Relaxed structures from a DFT study of Si on P's site at the antiphase boundary on (110) in GaP (F-43m); after sliding sideways from the ideal structure

They can include metastable forms, forms that only their symmetry keeps from distorting, and reference structures, such as a clean host or a free molecule. Many lattices were held, and may come from another functional. Learned potentials proposed many of the starting structures, and made any amorphous part.

A periodic cell with the fault and a point defect at one site (108 Ga, 107 P and 1 Si atoms, charge -1), relaxed in r2SCAN:
216
Lattice="0 10.9329 0 -11.5961 0 0 0 0 34.8195" pbc="T T T"
P -7.733 4.305 0.941
P -3.866 4.295 0.937
P 0.001 4.304 0.941
P -7.732 9.774 0.942
P -3.866 9.781 0.94
P -0.001 9.774 0.942
Ga -9.664 2.931 0.962
Ga -5.803 2.935 0.968
Ga -1.929 2.935 0.968
Ga -9.664 8.408 0.966
Ga -5.796 8.413 0.962
Ga -1.937 8.413 0.962
Ga -11.586 0.207 2.878
Ga -7.743 0.207 2.879
Ga -3.866 0.211 2.876
P -9.665 1.588 2.899
P -5.803 1.572 2.909
P -1.929 1.572 2.909
Ga -7.724 5.683 2.866
Ga -3.866 5.665 2.863
Ga -0.009 5.683 2.866
P -9.665 7.042 2.901
P -5.788 7.04 2.891
P -1.945 7.04 2.891
P -7.734 4.329 4.77
P -3.867 4.31 4.784
P 0.001 4.329 4.769
Ga -9.665 8.43 4.844
Ga -5.798 8.417 4.837
Ga -1.935 8.417 4.837
P -7.718 9.767 4.786
P -3.866 9.78 4.792
P -0.015 9.768 4.787
Ga -9.665 2.945 4.883
Ga -5.81 2.961 4.852
Ga -1.923 2.961 4.852
Ga -11.581 0.105 6.787
Ga -7.747 0.103 6.787
Ga -3.867 0.101 6.801
Si -9.664 1.5 6.778
P -5.793 1.493 6.758
P -1.941 1.493 6.758
Ga -11.595 5.543 6.796
Ga -7.734 5.544 6.796
Ga -3.867 5.549 6.796
P -9.665 6.969 6.759
P -5.799 6.964 6.763
P -1.934 6.964 6.763
Ga -3.867 3.998 8.641
Ga -7.708 9.474 8.611
Ga -3.866 9.47 8.637
Ga -0.025 9.474 8.611
P -9.664 2.619 8.744
P -5.805 2.592 8.677
P -1.929 2.591 8.677
Ga -11.58 4.009 8.659
Ga -7.749 4.01 8.659
P -5.789 8.043 8.694
P -1.944 8.043 8.694
P -9.665 8.069 8.678
Ga -5.805 1.137 10.589
Ga -1.927 1.137 10.589
Ga -9.664 1.163 10.61
Ga -9.665 6.615 10.588
Ga -5.788 6.602 10.608
Ga -1.945 6.602 10.607
P -11.591 10.714 10.642
P -7.738 10.714 10.642
P -3.867 5.232 10.663
P -7.725 5.262 10.667
P -0.009 5.262 10.666
P -3.866 10.717 10.652
P -5.803 2.521 12.537
P -1.93 2.521 12.537
P -9.664 7.997 12.536
P -5.796 7.999 12.541
P -1.937 7.999 12.541
P -9.664 2.525 12.565
Ga -11.595 3.894 12.574
Ga -7.734 3.894 12.575
Ga -3.866 3.88 12.577
Ga -7.732 9.366 12.563
Ga -3.866 9.367 12.574
Ga -0.001 9.366 12.563
Ga -9.664 1.162 14.493
Ga -5.802 1.161 14.478
Ga -1.93 1.161 14.478
P -7.73 5.265 14.503
P -3.866 5.261 14.5
P -0.001 5.264 14.503
Ga -9.664 6.631 14.474
Ga -5.798 6.63 14.477
Ga -1.934 6.63 14.477
P -7.733 10.727 14.501
P -3.866 10.733 14.504
P 0.001 10.726 14.502
P -9.664 2.529 16.437
P -5.8 2.528 16.426
P -1.932 2.528 16.426
Ga -7.732 3.898 16.422
Ga -3.866 3.896 16.42
Ga 0 3.898 16.422
P -9.664 7.993 16.426
P -5.797 7.994 16.428
P -1.934 7.994 16.428
Ga -7.731 9.361 16.42
Ga -3.866 9.363 16.42
Ga -0.001 9.361 16.42
Ga -9.664 1.162 18.369
Ga -5.799 1.162 18.363
Ga -1.932 1.162 18.363
P -7.731 5.263 18.353
P -3.866 5.261 18.351
P -0.001 5.263 18.353
Ga -9.664 6.629 18.363
Ga -5.798 6.628 18.364
Ga -1.934 6.628 18.364
P -7.731 10.728 18.351
P -3.866 10.729 18.351
P 0 10.728 18.351
P -9.664 2.527 20.318
P -5.799 2.526 20.314
P -1.933 2.526 20.314
Ga -7.731 3.894 20.271
Ga -3.866 3.893 20.27
Ga 0 3.894 20.271
P -9.664 7.993 20.313
P -5.798 7.993 20.314
P -1.933 7.993 20.314
Ga -7.731 9.36 20.27
Ga -3.866 9.361 20.27
Ga -0.001 9.36 20.27
Ga -9.663 1.142 22.249
Ga -5.798 1.142 22.247
Ga -1.933 1.142 22.247
P -7.731 5.249 22.196
P -3.865 5.248 22.195
P 0 5.249 22.196
Ga -9.663 6.609 22.246
Ga -5.798 6.609 22.247
Ga -1.933 6.609 22.247
P -7.731 10.714 22.195
P -3.865 10.715 22.195
P 0 10.714 22.195
P -9.664 2.592 24.168
P -5.798 2.592 24.168
P -1.933 2.592 24.168
Ga -7.731 4.011 24.207
Ga -3.866 4.011 24.207
Ga 0 4.011 24.207
P -9.664 8.058 24.168
P -5.798 8.058 24.168
P -1.933 8.058 24.168
Ga -7.731 9.477 24.207
Ga -3.865 9.478 24.207
Ga 0 9.478 24.207
Ga -7.731 0.086 26.055
Ga -3.865 0.086 26.055
Ga 0 0.086 26.055
P -9.663 1.506 26.093
P -5.798 1.506 26.093
P -1.932 1.506 26.093
Ga -7.73 5.553 26.055
Ga -3.865 5.552 26.055
Ga 0 5.553 26.055
P -9.663 6.972 26.093
P -5.798 6.972 26.093
P -1.933 6.972 26.093
Ga -9.663 2.955 28.014
Ga -5.798 2.955 28.015
Ga -1.932 2.955 28.016
Ga -9.663 8.422 28.015
Ga -5.798 8.422 28.015
Ga -1.933 8.422 28.015
P -7.731 4.316 28.065
P -3.865 4.315 28.065
P 0 4.316 28.065
P -7.73 9.782 28.065
P -3.865 9.783 28.065
P 0 9.782 28.065
P -9.663 1.572 29.945
P -5.798 1.572 29.948
P -1.932 1.572 29.948
P -9.663 7.038 29.947
P -5.798 7.038 29.947
P -1.933 7.038 29.947
Ga -7.731 0.204 29.992
Ga -3.865 0.205 29.992
Ga 0 0.204 29.992
Ga -7.73 5.672 29.991
Ga -3.865 5.671 29.992
Ga 0 5.672 29.991
Ga -9.664 2.938 31.894
Ga -5.799 2.939 31.899
Ga -1.932 2.938 31.899
P -7.731 4.306 31.909
P -3.865 4.304 31.91
P 0 4.305 31.909
Ga -9.664 8.402 31.899
Ga -5.798 8.404 31.898
Ga -1.934 8.403 31.899
P -7.731 9.769 31.91
P -3.866 9.771 31.911
P 0 9.769 31.91
Ga -11.595 0.203 33.841
Ga -7.733 0.204 33.841
Ga -3.866 0.21 33.84
P -9.664 1.573 33.826
P -5.801 1.573 33.835
P -1.93 1.573 33.834
Ga -7.73 5.67 33.843
Ga -3.866 5.67 33.843
Ga -0.001 5.67 33.843
P -9.664 7.039 33.836
P -5.798 7.04 33.835
P -1.934 7.04 33.835

A periodic cell with the fault and a point defect at one site (108 Ga, 107 P and 1 Si atoms, charge -1), relaxed in r2SCAN:
216
Lattice="0 10.9329 0 -11.5961 0 0 0 0 34.8195" pbc="T T T"
P -7.735 4.305 0.946
P -3.863 4.305 0.946
P -0.001 4.316 0.922
P -7.721 9.772 0.928
P -3.877 9.772 0.928
P -0.001 9.773 0.939
Ga -9.674 2.941 0.973
Ga -5.799 2.944 0.97
Ga -1.925 2.941 0.973
Ga -9.657 8.415 0.961
Ga -5.8 8.398 0.959
Ga -1.942 8.415 0.961
Ga -7.732 0.201 2.858
Ga -3.868 0.201 2.858
Ga -0.001 0.215 2.866
P -9.651 1.561 2.903
P -5.8 1.569 2.905
P -1.948 1.56 2.903
Ga -7.742 5.676 2.877
Ga -3.858 5.677 2.877
Ga -0.001 5.664 2.876
P -5.8 7.035 2.902
P -9.665 7.053 2.886
P -1.934 7.053 2.887
Ga -9.684 2.963 4.847
Ga -5.799 2.971 4.838
Ga -1.915 2.963 4.847
P -7.727 4.302 4.785
P -3.872 4.302 4.785
Si -0.001 4.323 4.796
Ga -9.666 8.415 4.841
Ga -5.8 8.421 4.841
Ga -1.933 8.415 4.841
P -7.731 9.779 4.787
P -3.868 9.779 4.787
P -0.001 9.779 4.785
Ga -7.723 0.076 6.806
Ga -3.875 0.076 6.806
Ga -0.001 0.09 6.795
P -9.647 1.483 6.764
P -5.799 1.503 6.757
P -1.952 1.483 6.764
Ga -7.743 5.553 6.786
Ga -3.856 5.552 6.786
Ga -0.001 5.572 6.784
P -9.669 6.981 6.783
P -5.799 6.962 6.763
P -1.93 6.981 6.782
Ga -7.738 4.005 8.633
Ga -3.86 4.005 8.633
Ga -0.001 4.036 8.631
Ga -0.001 9.477 8.641
P -9.67 2.589 8.679
P -5.799 2.593 8.681
P -1.929 2.589 8.679
P -5.8 8.042 8.694
P -9.653 8.074 8.7
P -1.946 8.073 8.699
Ga -7.718 9.473 8.653
Ga -3.881 9.472 8.653
Ga -9.665 1.147 10.593
Ga -5.799 1.148 10.6
Ga -1.932 1.147 10.593
Ga -9.667 6.607 10.598
Ga -5.799 6.592 10.6
Ga -1.931 6.607 10.598
P -7.736 5.241 10.656
P -3.862 5.241 10.656
P -0.001 5.244 10.671
P -7.729 10.722 10.663
P -3.869 10.721 10.662
P -0.001 10.718 10.658
P -9.665 2.524 12.544
P -5.798 2.529 12.544
P -1.932 2.524 12.544
P -9.663 7.992 12.543
P -5.798 7.988 12.538
P -1.933 7.992 12.542
Ga -7.734 3.891 12.576
Ga -3.863 3.891 12.576
Ga 0 3.894 12.585
Ga -7.73 9.359 12.575
Ga -3.866 9.359 12.575
Ga 0 9.359 12.573
Ga -9.663 1.159 14.481
Ga -5.798 1.16 14.481
Ga -1.933 1.16 14.481
P -7.731 5.261 14.503
P -3.865 5.261 14.503
P 0 5.263 14.512
Ga -9.664 6.628 14.483
Ga -5.798 6.627 14.48
Ga -1.933 6.629 14.483
P -7.73 10.726 14.504
P -3.866 10.726 14.504
P 0 10.726 14.504
P -9.663 2.526 16.429
P -5.798 2.526 16.428
P -1.932 2.526 16.429
Ga -7.731 3.895 16.423
Ga -3.865 3.895 16.423
Ga 0 3.895 16.429
P -9.663 7.993 16.43
P -5.798 7.992 16.428
P -1.933 7.994 16.43
Ga -7.73 9.361 16.425
Ga -3.866 9.361 16.425
Ga 0 9.361 16.424
Ga -9.663 1.161 18.367
Ga -5.798 1.162 18.367
Ga -1.932 1.162 18.367
P -7.73 5.261 18.352
P -3.865 5.261 18.352
P 0 5.262 18.355
Ga -9.663 6.628 18.367
Ga -5.798 6.627 18.366
Ga -1.933 6.628 18.367
P -7.73 10.728 18.353
P -3.865 10.728 18.353
P 0 10.728 18.352
P -9.663 2.527 20.315
P -5.798 2.527 20.315
P -1.932 2.527 20.315
Ga -7.73 3.894 20.273
Ga -3.865 3.894 20.273
Ga 0 3.894 20.274
P -9.663 7.993 20.315
P -5.798 7.993 20.314
P -1.932 7.993 20.315
Ga -7.73 9.36 20.273
Ga -3.865 9.36 20.273
Ga 0 9.361 20.273
Ga -9.663 1.143 22.249
Ga -5.798 1.143 22.249
Ga -1.933 1.143 22.249
P -7.731 5.25 22.196
P -3.865 5.25 22.196
P 0 5.25 22.196
Ga -9.663 6.61 22.249
Ga -5.798 6.61 22.249
Ga -1.933 6.61 22.249
P -7.73 10.716 22.196
P -3.865 10.716 22.196
P 0 10.716 22.196
P -9.664 2.593 24.168
P -5.798 2.594 24.168
P -1.933 2.593 24.168
Ga -7.731 4.013 24.209
Ga -3.865 4.013 24.209
Ga 0 4.013 24.207
P -9.663 8.06 24.168
P -5.798 8.06 24.168
P -1.933 8.06 24.168
Ga -7.731 9.479 24.209
Ga -3.866 9.479 24.209
Ga 0 9.479 24.209
Ga -7.731 0.088 26.056
Ga -3.866 0.088 26.056
Ga 0 0.088 26.056
P -9.663 1.507 26.092
P -5.798 1.508 26.093
P -1.933 1.507 26.092
Ga -7.731 5.554 26.056
Ga -3.865 5.554 26.056
Ga 0 5.555 26.052
P -9.664 6.974 26.092
P -5.798 6.973 26.093
P -1.933 6.974 26.092
Ga -9.664 2.956 28.016
Ga -5.798 2.957 28.017
Ga -1.933 2.956 28.016
Ga -9.664 8.424 28.016
Ga -5.798 8.423 28.016
Ga -1.933 8.424 28.016
P -7.731 4.317 28.066
P -3.866 4.318 28.066
P 0 4.317 28.059
P -7.73 9.784 28.064
P -3.866 9.784 28.064
P 0 9.784 28.065
P -9.664 1.573 29.946
P -5.799 1.574 29.948
P -1.934 1.573 29.947
P -9.664 7.042 29.946
P -5.799 7.04 29.948
P -1.933 7.042 29.946
Ga -7.731 0.206 29.992
Ga -3.867 0.206 29.992
Ga -0.001 0.206 29.993
Ga -7.732 5.674 29.993
Ga -3.865 5.674 29.993
Ga -0.001 5.674 29.984
Ga -9.666 2.939 31.898
Ga -5.799 2.944 31.898
Ga -1.932 2.939 31.898
P -7.734 4.306 31.909
P -3.864 4.307 31.909
P -0.001 4.306 31.895
Ga -9.664 8.406 31.9
Ga -5.799 8.405 31.901
Ga -1.934 8.406 31.9
P -7.73 9.773 31.909
P -3.867 9.773 31.909
P -0.001 9.773 31.911
Ga -7.729 0.214 33.838
Ga -3.869 0.214 33.838
Ga -0.001 0.209 33.844
P -9.664 1.577 33.835
P -5.799 1.584 33.833
P -1.934 1.577 33.835
Ga -7.736 5.67 33.845
Ga -3.863 5.67 33.845
Ga -0.001 5.667 33.828
P -9.665 7.041 33.833
P -5.799 7.032 33.832
P -1.933 7.041 33.833

A periodic cell with the fault and a point defect at one site (108 Ga, 107 P and 1 Si atoms, charge -1), relaxed in r2SCAN:
216
Lattice="0 10.9329 0 -11.5961 0 0 0 0 34.8195" pbc="T T T"
P -7.731 4.322 0.925
P -3.866 4.301 0.941
P 0 4.321 0.925
P -7.716 9.757 0.939
P -3.866 9.772 0.943
P -0.016 9.756 0.939
Ga -9.664 2.936 0.982
Ga -5.809 2.945 0.972
Ga -1.923 2.945 0.972
Ga -9.664 8.415 0.961
Ga -5.795 8.401 0.95
Ga -1.937 8.401 0.95
Ga -11.582 0.21 2.864
Ga -7.745 0.211 2.864
Ga -3.866 0.222 2.866
Si -9.663 1.565 2.908
P -5.794 1.561 2.904
P -1.938 1.561 2.904
Ga -7.73 5.671 2.862
Ga -3.866 5.673 2.863
Ga -0.002 5.671 2.862
P -9.664 7.04 2.903
P -5.796 7.04 2.902
P -1.936 7.04 2.902
Ga -9.664 2.954 4.822
Ga -5.808 2.961 4.826
Ga -1.924 2.961 4.826
P -7.73 4.334 4.8
P -3.866 4.312 4.787
P -0.002 4.333 4.8
Ga -9.664 8.431 4.837
Ga -5.796 8.413 4.849
Ga -1.936 8.413 4.849
P -7.714 9.764 4.787
P -3.866 9.777 4.785
P -0.017 9.764 4.787
Ga -11.585 0.092 6.781
Ga -7.743 0.092 6.782
Ga -3.866 0.09 6.788
P -9.664 1.529 6.769
P -5.802 1.504 6.754
P -1.93 1.504 6.754
Ga -3.866 5.542 6.8
Ga -7.726 5.561 6.798
Ga -0.006 5.561 6.798
P -9.664 6.972 6.763
P -5.789 6.966 6.777
P -1.942 6.966 6.776
Ga -11.591 4.008 8.64
Ga -7.737 4.008 8.64
Ga -3.866 3.997 8.641
Ga -11.595 9.484 8.633
Ga -7.733 9.485 8.633
Ga -3.866 9.485 8.642
P -9.664 2.585 8.707
P -5.802 2.586 8.683
P -1.929 2.586 8.683
P -9.664 8.061 8.686
P -5.796 8.066 8.691
P -1.936 8.066 8.691
Ga -9.664 1.14 10.611
Ga -5.801 1.14 10.597
Ga -1.93 1.14 10.597
Ga -9.664 6.608 10.596
Ga -5.798 6.609 10.598
Ga -1.934 6.609 10.598
P -7.73 5.248 10.658
P -3.866 5.246 10.655
P -0.001 5.248 10.658
P -7.732 10.711 10.66
P -3.866 10.717 10.661
P 0.001 10.711 10.66
P -9.664 2.526 12.55
P -5.799 2.525 12.54
P -1.932 2.525 12.54
P -9.664 7.989 12.541
P -5.797 7.99 12.543
P -1.934 7.99 12.543
Ga -7.731 3.893 12.577
Ga -3.866 3.892 12.574
Ga 0 3.894 12.577
Ga -7.73 9.356 12.576
Ga -3.866 9.358 12.576
Ga -0.001 9.356 12.576
Ga -9.664 1.16 14.486
Ga -5.799 1.16 14.481
Ga -1.932 1.16 14.481
P -7.731 5.26 14.505
P -3.866 5.259 14.503
P -0.001 5.261 14.504
Ga -9.664 6.626 14.482
Ga -5.798 6.626 14.483
Ga -1.934 6.626 14.483
P -7.731 10.726 14.503
P -3.866 10.727 14.503
P 0 10.726 14.503
P -9.664 2.525 16.431
P -5.798 2.525 16.428
P -1.933 2.525 16.428
Ga -7.731 3.894 16.425
Ga -3.866 3.893 16.424
Ga 0 3.894 16.425
P -9.664 7.992 16.428
P -5.798 7.992 16.428
P -1.933 7.992 16.428
Ga -7.731 9.36 16.425
Ga -3.866 9.361 16.425
Ga 0 9.36 16.425
Ga -9.664 1.16 18.369
Ga -5.798 1.16 18.367
Ga -1.933 1.16 18.367
P -7.731 5.26 18.352
P -3.866 5.259 18.351
P 0 5.26 18.352
Ga -9.664 6.627 18.367
Ga -5.798 6.626 18.367
Ga -1.933 6.626 18.367
P -7.731 10.726 18.352
P -3.866 10.726 18.352
P 0 10.726 18.352
P -9.664 2.525 20.314
P -5.798 2.525 20.314
P -1.933 2.525 20.314
Ga -7.731 3.893 20.274
Ga -3.866 3.892 20.273
Ga 0 3.893 20.274
P -9.664 7.991 20.314
P -5.798 7.991 20.314
P -1.933 7.991 20.314
Ga -7.731 9.358 20.274
Ga -3.866 9.359 20.273
Ga 0 9.359 20.274
Ga -9.664 1.142 22.25
P -7.731 5.248 22.196
P -3.866 5.248 22.196
P 0 5.248 22.196
P -7.731 10.714 22.195
P -3.866 10.714 22.195
P 0 10.714 22.195
Ga -5.798 1.142 22.25
Ga -1.933 1.142 22.25
Ga -9.664 6.608 22.251
Ga -5.798 6.608 22.25
Ga -1.933 6.608 22.25
P -9.664 2.592 24.165
P -5.799 2.592 24.168
P -1.933 2.592 24.168
Ga -7.731 4.011 24.21
Ga -3.866 4.011 24.21
Ga -0.001 4.012 24.21
P -9.664 8.059 24.168
P -5.798 8.059 24.167
P -1.933 8.059 24.167
Ga -7.731 9.478 24.21
Ga -3.866 9.478 24.21
Ga -0.001 9.478 24.21
Ga -7.731 0.087 26.057
Ga -3.866 0.087 26.058
Ga 0 0.087 26.057
P -9.664 1.507 26.09
P -5.799 1.506 26.093
P -1.933 1.506 26.093
Ga -7.731 5.554 26.057
Ga -3.866 5.553 26.057
Ga 0 5.554 26.057
P -9.664 6.973 26.092
P -5.798 6.972 26.092
P -1.934 6.972 26.092
Ga -9.664 2.957 28.012
Ga -5.8 2.957 28.018
Ga -1.932 2.957 28.018
Ga -9.664 8.422 28.018
Ga -5.798 8.422 28.017
Ga -1.933 8.422 28.017
P -7.731 4.318 28.065
P -3.866 4.317 28.066
P 0 4.318 28.065
P -7.731 9.782 28.065
P -3.866 9.784 28.066
P -0.001 9.782 28.065
P -9.664 1.573 29.936
P -5.801 1.574 29.947
P -1.931 1.574 29.947
P -9.664 7.04 29.949
P -5.797 7.04 29.947
P -1.934 7.041 29.947
Ga -7.733 0.206 29.993
Ga -3.866 0.212 29.992
Ga 0.001 0.206 29.993
Ga -7.731 5.673 29.995
Ga -3.866 5.672 29.995
Ga -0.001 5.673 29.995
Ga -9.664 2.933 31.892
Ga -5.803 2.937 31.903
Ga -1.929 2.937 31.903
P -7.732 4.306 31.909
P -3.866 4.297 31.907
P 0.001 4.306 31.909
Ga -9.664 8.409 31.901
Ga -5.795 8.414 31.895
Ga -1.936 8.414 31.895
P -7.731 9.775 31.911
P -3.866 9.783 31.909
P -0.001 9.776 31.911
Ga -3.866 0.213 33.847
P -9.664 1.586 33.824
P -5.803 1.575 33.841
P -1.929 1.575 33.841
Ga -7.723 5.684 33.837
Ga -3.866 5.664 33.835
Ga -0.009 5.684 33.838
P -9.664 7.042 33.833
P -5.787 7.041 33.82
P -1.945 7.04 33.82
Ga -11.588 0.208 33.851
Ga -7.741 0.208 33.85

A periodic cell with the fault and a point defect at one site (108 Ga, 107 P and 1 Si atoms, charge -1), relaxed in r2SCAN:
216
Lattice="0 10.9329 0 -11.5961 0 0 0 0 34.8195" pbc="T T T"
P -7.727 4.295 0.942
P -3.87 4.295 0.942
Si 0 4.306 0.94
P -7.73 9.772 0.943
P -3.867 9.771 0.942
P 0 9.773 0.942
Ga -9.681 2.949 0.961
Ga -1.916 2.948 0.961
Ga -5.798 2.958 0.959
Ga -9.664 8.403 0.959
Ga -5.798 8.407 0.959
Ga -1.932 8.403 0.959
Ga 0 5.671 2.848
Ga -7.727 0.2 2.873
Ga -3.869 0.2 2.873
Ga 0 0.215 2.864
P -9.648 1.557 2.908
P -5.798 1.572 2.902
P -1.948 1.557 2.908
Ga -7.741 5.677 2.852
Ga -3.856 5.677 2.852
P -5.799 7.035 2.904
P -9.664 7.055 2.921
P -1.933 7.054 2.921
Ga -9.674 2.959 4.825
Ga -5.798 2.961 4.829
Ga -1.923 2.958 4.825
P -7.734 4.316 4.781
P -3.862 4.316 4.782
P -0.001 4.331 4.803
Ga -9.655 8.432 4.838
Ga -5.799 8.409 4.842
Ga -1.942 8.432 4.838
P -7.718 9.78 4.801
P -3.878 9.779 4.801
P 0 9.782 4.789
Ga -7.728 0.094 6.798
Ga -3.868 0.094 6.798
Ga 0 0.089 6.791
P -9.663 1.508 6.759
P -5.798 1.512 6.763
P -1.933 1.507 6.759
Ga -7.737 5.549 6.79
Ga -3.86 5.549 6.79
Ga 0 5.55 6.808
P -9.665 6.972 6.763
P -5.798 6.959 6.765
P -1.931 6.972 6.763
Ga -7.734 4.009 8.64
Ga -3.862 4.009 8.64
Ga -7.73 9.477 8.64
Ga -3.866 9.477 8.64
Ga 0 9.477 8.638
P -9.665 2.589 8.688
P -5.798 2.595 8.689
P -1.931 2.588 8.688
Ga 0 4.012 8.653
P -9.663 8.058 8.688
P -5.798 8.055 8.685
P -1.933 8.058 8.688
Ga -9.663 1.138 10.599
Ga -5.798 1.141 10.599
Ga -1.932 1.138 10.599
Ga -9.664 6.607 10.601
Ga -5.798 6.606 10.599
Ga -1.932 6.607 10.601
P -7.731 5.246 10.657
P -3.865 5.247 10.657
P 0 5.247 10.668
P -7.73 10.712 10.659
P -3.866 10.712 10.659
P 0 10.711 10.658
P -9.663 2.523 12.541
P -5.798 2.524 12.541
P -1.932 2.523 12.541
P -9.663 7.991 12.542
P -5.798 7.989 12.541
P -1.933 7.991 12.542
Ga -7.731 3.891 12.576
Ga -3.865 3.891 12.576
Ga 0 3.891 12.583
Ga -7.73 9.358 12.578
Ga -3.866 9.358 12.578
Ga 0 9.358 12.577
Ga -9.663 1.16 14.483
Ga -5.798 1.16 14.483
Ga -1.933 1.16 14.483
P -7.731 5.259 14.502
P -3.865 5.259 14.502
P 0 5.26 14.506
Ga -9.663 6.626 14.484
Ga -5.798 6.626 14.483
Ga -1.933 6.626 14.484
P -7.73 10.726 14.503
P -3.865 10.726 14.503
P 0 10.727 14.503
P -9.663 2.525 16.427
P -5.798 2.526 16.427
P -1.932 2.525 16.427
Ga -7.731 3.894 16.425
Ga -3.865 3.894 16.425
Ga 0 3.894 16.427
P -9.663 7.992 16.427
P -5.798 7.991 16.427
P -1.932 7.992 16.427
Ga -7.73 9.36 16.426
Ga -3.865 9.36 16.426
Ga 0 9.361 16.426
Ga -9.663 1.16 18.368
Ga -5.798 1.16 18.368
Ga -1.933 1.16 18.368
P -7.73 5.26 18.351
P -3.865 5.26 18.351
P 0 5.261 18.351
Ga -9.663 6.627 18.368
Ga -5.798 6.627 18.368
Ga -1.932 6.627 18.368
P -7.73 10.727 18.351
P -3.865 10.726 18.351
P 0 10.727 18.351
P -9.663 2.525 20.313
P -5.798 2.525 20.313
P -1.932 2.525 20.313
Ga -7.731 3.893 20.274
Ga -3.865 3.893 20.274
Ga 0 3.892 20.273
P -9.663 7.992 20.313
P -5.798 7.991 20.313
P -1.932 7.992 20.313
Ga -7.73 9.359 20.274
Ga -3.865 9.359 20.274
Ga 0 9.359 20.274
P -7.731 5.248 22.195
P -3.865 5.248 22.195
P 0 5.249 22.191
P -7.73 10.715 22.195
P -3.865 10.715 22.194
P 0 10.715 22.195
Ga -9.663 1.142 22.251
Ga -5.798 1.143 22.251
Ga -1.933 1.142 22.251
Ga -9.663 6.609 22.251
Ga -5.798 6.608 22.252
Ga -1.933 6.609 22.251
P -9.663 2.592 24.167
P -5.798 2.593 24.167
P -1.932 2.592 24.167
Ga -7.731 4.012 24.211
Ga -3.865 4.012 24.211
Ga 0 4.013 24.206
P -9.663 8.06 24.166
P -5.798 8.058 24.167
P -1.933 8.06 24.166
Ga -7.73 9.478 24.21
Ga -3.866 9.479 24.21
Ga 0 9.479 24.21
Ga 0 5.556 26.049
Ga -7.73 0.087 26.057
Ga -3.866 0.088 26.057
Ga 0 0.087 26.059
P -9.663 1.505 26.091
P -5.798 1.508 26.092
P -1.933 1.505 26.091
Ga -7.732 5.555 26.059
Ga -3.864 5.555 26.059
P -9.664 6.975 26.091
P -5.798 6.973 26.092
P -1.933 6.975 26.091
Ga -9.665 2.955 28.018
Ga -5.798 2.962 28.017
Ga -1.931 2.955 28.018
Ga -9.663 8.423 28.02
Ga -5.798 8.422 28.02
Ga -1.933 8.423 28.02
P -7.733 4.317 28.065
P -3.863 4.317 28.065
P 0 4.317 28.051
P -7.73 9.785 28.065
P -3.867 9.785 28.065
P 0 9.784 28.067
P -9.663 1.577 29.949
P -5.798 1.583 29.946
P -1.933 1.577 29.949
P -9.664 7.04 29.946
P -5.798 7.031 29.944
P -1.932 7.04 29.946
Ga -7.728 0.215 29.99
Ga -3.868 0.215 29.99
Ga 0 0.21 29.996
Ga -7.734 5.67 29.997
Ga -3.862 5.67 29.997
Ga 0 5.667 29.981
Ga -9.672 2.941 31.909
Ga -5.798 2.946 31.906
Ga -1.924 2.94 31.909
P -7.735 4.306 31.916
P -3.862 4.306 31.916
P 0 4.317 31.893
Ga -9.655 8.418 31.896
Ga -5.798 8.398 31.893
Ga -1.941 8.417 31.896
P -7.719 9.773 31.897
P -3.877 9.773 31.897
P 0 9.774 31.909
Ga -7.728 0.202 33.83
Ga -3.869 0.201 33.83
Ga 0 0.215 33.839
P -9.649 1.56 33.835
P -5.798 1.573 33.839
P -1.948 1.559 33.835
Ga -7.741 5.678 33.849
Ga -3.856 5.678 33.849
Ga 0 5.669 33.85
P -5.798 7.037 33.835
P -9.663 7.057 33.818
P -1.933 7.056 33.819
